Relaxed structures from a DFT study of the etch step *NH + HCl(g) → Cl (held as an anion, near the surface but with no covalent bond to it) + *NH-H (HCl splitting its H-Cl bond) on TiN(111), with a full layer of NH in the places of the next N

They can include metastable forms and reference structures, such as a clean host or a free molecule. Learned potentials proposed many of the starting structures, and made any amorphous part.

A slab (ClH13N48O12Ti48), relaxed in r2SCAN+rVV10 with the first 48 atoms held:
122
Lattice="10.3475 0 0 -5.1737 8.9612 0 0 0 25" pbc="T T F"
O 1.725 0 6
O 6.898 0 6
O -0.862 1.494 6
O 4.311 1.494 6
O 1.725 2.987 6
O 6.898 2.987 6
O -0.862 4.481 6
O 4.311 4.481 6
O -3.449 5.974 6
O 1.725 5.974 6
O -0.862 7.468 6
O 4.312 7.468 6
Ti 3.449 0 6.95
Ti 8.623 0 6.95
Ti 0.862 1.494 6.95
Ti 6.036 1.494 6.95
Ti -1.725 2.987 6.95
Ti 3.449 2.987 6.95
Ti 0.862 4.481 6.95
Ti 6.036 4.481 6.95
Ti -1.725 5.974 6.95
Ti 3.449 5.974 6.95
Ti -4.311 7.468 6.95
Ti 0.862 7.468 6.95
N 0 0 8.169
N 5.174 0 8.169
N 2.587 1.494 8.169
N 7.761 1.494 8.169
N 0 2.987 8.169
N 5.174 2.987 8.169
N -2.587 4.481 8.169
N 2.587 4.481 8.169
N 0 5.974 8.169
N 5.174 5.974 8.169
N -2.587 7.468 8.169
N 2.587 7.468 8.169
Ti 1.725 0 9.389
Ti 6.898 0 9.389
Ti -0.862 1.494 9.389
Ti 4.311 1.494 9.389
Ti 1.725 2.987 9.389
Ti 6.898 2.987 9.389
Ti -0.862 4.481 9.389
Ti 4.311 4.481 9.389
Ti -3.449 5.974 9.389
Ti 1.725 5.974 9.389
Ti -0.862 7.468 9.389
Ti 4.312 7.468 9.389
N 3.45 0.001 10.609
N 8.622 0 10.61
N 0.863 1.495 10.61
N 6.041 1.494 10.611
N -1.722 2.987 10.614
N 3.45 2.988 10.611
N 0.86 4.485 10.611
N 6.038 4.478 10.61
N -1.724 5.974 10.61
N 3.446 5.974 10.61
N 0.861 7.471 10.614
N 6.032 7.461 10.61
Ti 0.001 0.001 11.825
Ti 5.168 0.011 11.838
Ti 2.588 1.496 11.825
Ti 7.768 1.492 11.841
Ti 0.012 2.988 11.838
Ti 5.179 2.981 11.836
Ti -2.586 4.48 11.829
Ti 2.579 4.482 11.836
Ti -0.004 5.98 11.841
Ti 5.165 5.958 11.834
Ti -2.587 7.47 11.825
Ti 2.586 7.469 11.829
N 1.731 0.011 13.04
N -3.447 5.972 13.044
N 4.309 7.468 13.044
N 6.901 0 13.056
N -0.864 1.495 13.051
N 4.31 1.491 13.054
N 1.723 2.984 13.054
N 6.897 2.988 13.057
N -0.863 4.483 13.056
N 4.307 4.472 13.054
N 1.726 5.973 13.058
N -0.86 7.469 13.052
Ti 3.472 3.023 14.218
Ti 8.641 0 14.308
Ti 0.823 1.498 14.265
Ti 6.039 1.496 14.303
Ti -1.726 2.999 14.295
Ti 0.863 4.483 14.303
Ti 6.037 4.484 14.3
Ti -1.732 5.99 14.307
Ti 3.452 5.975 14.299
Ti -4.309 7.47 14.259
Ti 0.874 7.472 14.295
Ti -1.7 8.931 14.267
N 5.178 5.979 15.348
N -2.588 7.468 15.324
N -5.173 8.959 15.325
N 5.179 0 15.354
N 7.762 1.497 15.356
N -0.003 2.992 15.354
N 5.16 2.983 15.356
N 2.591 4.465 15.357
N 7.755 4.487 15.361
N 0.003 5.976 15.355
N 2.595 7.465 15.361
N 2.528 1.401 15.545
H 2.92 2.137 16.141
H 2.184 0.771 16.322
H -2.736 7.611 16.342
H -4.974 8.902 16.342
H 5.087 0 16.367
H 7.792 1.479 16.37
H 0.038 2.912 16.366
H 5.186 3.021 16.37
H -2.589 4.53 16.376
H 2.616 4.514 16.371
H -0.023 5.993 16.37
H 5.245 6.096 16.357
H 2.625 7.488 16.376
Cl -3.583 8.706 18.007
